Relaxed crystal structures

HeCu48Ge18 (P1), no spin, relaxed in r2SCAN:
{"group": "P1", "cell": {"a": 7.915, "b": 11.13, "c": 10.15, "alpha": 81.13, "beta": 100.77, "gamma": 88.95}, "sites": [["He", "1a", 0.271, -0.1095, 0.5112], ["Cu", "1a", 0.1604, -0.0354, 0.2513], ["Cu", "1a", 0.8372, 0.0332, 0.743], ["Cu", "1a", 0.2798, 0.0126, 0.92], ["Cu", "1a", 0.7228, -0.0111, 0.086], ["Cu", "1a", 0.4149, 0.0617, 0.5856], ["Cu", "1a", 0.5999, -0.0484, 0.4237], ["Cu", "1a", 0.4389, -0.0232, 0.1733], ["Cu", "1a", 0.5656, 0.0238, 0.8347], ["Ge", "1a", -0.001, 0.0005, -0.0011], ["Ge", "1a", 0.1234, 0.0447, 0.6652], ["Ge", "1a", 0.8829, -0.0421, 0.3398], ["Cu", "1a", 0.1613, 0.3049, 0.2607], ["Cu", "1a", 0.8401, 0.3692, 0.742], ["Cu", "1a", 0.2809, 0.3439, 0.9173], ["Cu", "1a", 0.72, 0.32, 0.0869], ["Cu", "1a", 0.3375, 0.2835, 0.506], ["Cu", "1a", 0.6718, 0.3898, 0.4915], ["Cu", "1a", 0.4394, 0.3061, 0.1767], ["Cu", "1a", 0.5622, 0.3534, 0.8296], ["Ge", "1a", -0.0007, 0.3338, -0.0001], ["Ge", "1a", 0.1395, 0.3785, 0.6643], ["Ge", "1a", 0.8612, 0.2895, 0.3385], ["Cu", "1a", 0.1613, 0.6311, 0.2549], ["Cu", "1a", 0.8388, 0.6946, 0.7427], ["Cu", "1a", 0.2809, 0.6772, 0.9143], ["Cu", "1a", 0.719, 0.6547, 0.0807], ["Cu", "1a", 0.3277, 0.6168, 0.5072], ["Cu", "1a", 0.6515, 0.7252, 0.501], ["Cu", "1a", 0.4412, 0.6455, 0.1692], ["Cu", "1a", 0.5591, 0.6916, 0.8232], ["Ge", "1a", 0.0006, 0.6646, 0.0001], ["Ge", "1a", 0.1376, 0.7068, 0.6648], ["Ge", "1a", 0.8462, 0.6131, 0.3331], ["Cu", "1a", 0.6591, 0.1302, 0.2528], ["Cu", "1a", 0.3448, 0.1994, 0.753], ["Cu", "1a", 0.7827, 0.1791, 0.9191], ["Cu", "1a", 0.2178, 0.1573, 0.0843], ["Cu", "1a", 0.9079, 0.2212, 0.5797], ["Cu", "1a", 0.1002, 0.1234, 0.4266], ["Cu", "1a", 0.9446, 0.1448, 0.1788], ["Cu", "1a", 0.0585, 0.1898, 0.8264], ["Ge", "1a", 0.5006, 0.1666, 0.0015], ["Ge", "1a", 0.6263, 0.215, 0.6622], ["Ge", "1a", 0.3768, 0.122, 0.3385], ["Cu", "1a", 0.6503, 0.464, 0.2432], ["Cu", "1a", 0.3466, 0.531, 0.7535], ["Cu", "1a", 0.7779, 0.5104, 0.9143], ["Cu", "1a", 0.2221, 0.4871, 0.0856], ["Cu", "1a", 0.8996, 0.5522, 0.575], ["Cu", "1a", 0.0984, 0.4542, 0.4251], ["Cu", "1a", 0.9404, 0.4764, 0.1742], ["Cu", "1a", 0.0597, 0.5217, 0.8258], ["Ge", "1a", 0.4994, 0.4988, -0.0014], ["Ge", "1a", 0.612, 0.5395, 0.6551], ["Ge", "1a", 0.386, 0.4602, 0.3434], ["Cu", "1a", 0.6623, 0.8017, 0.254], ["Cu", "1a", 0.3464, 0.8712, 0.7601], ["Cu", "1a", 0.7831, 0.8431, 0.916], ["Cu", "1a", 0.2176, 0.8206, 0.079], ["Cu", "1a", 0.9023, 0.8779, 0.5774], ["Cu", "1a", 0.0585, 0.758, 0.4187], ["Cu", "1a", 0.9403, 0.8097, 0.17], ["Cu", "1a", 0.0579, 0.8547, 0.8225], ["Ge", "1a", 0.5041, 0.8334, 0.0054], ["Ge", "1a", 0.6226, 0.8787, 0.6662], ["Ge", "1a", 0.376, 0.7839, 0.3311]]}
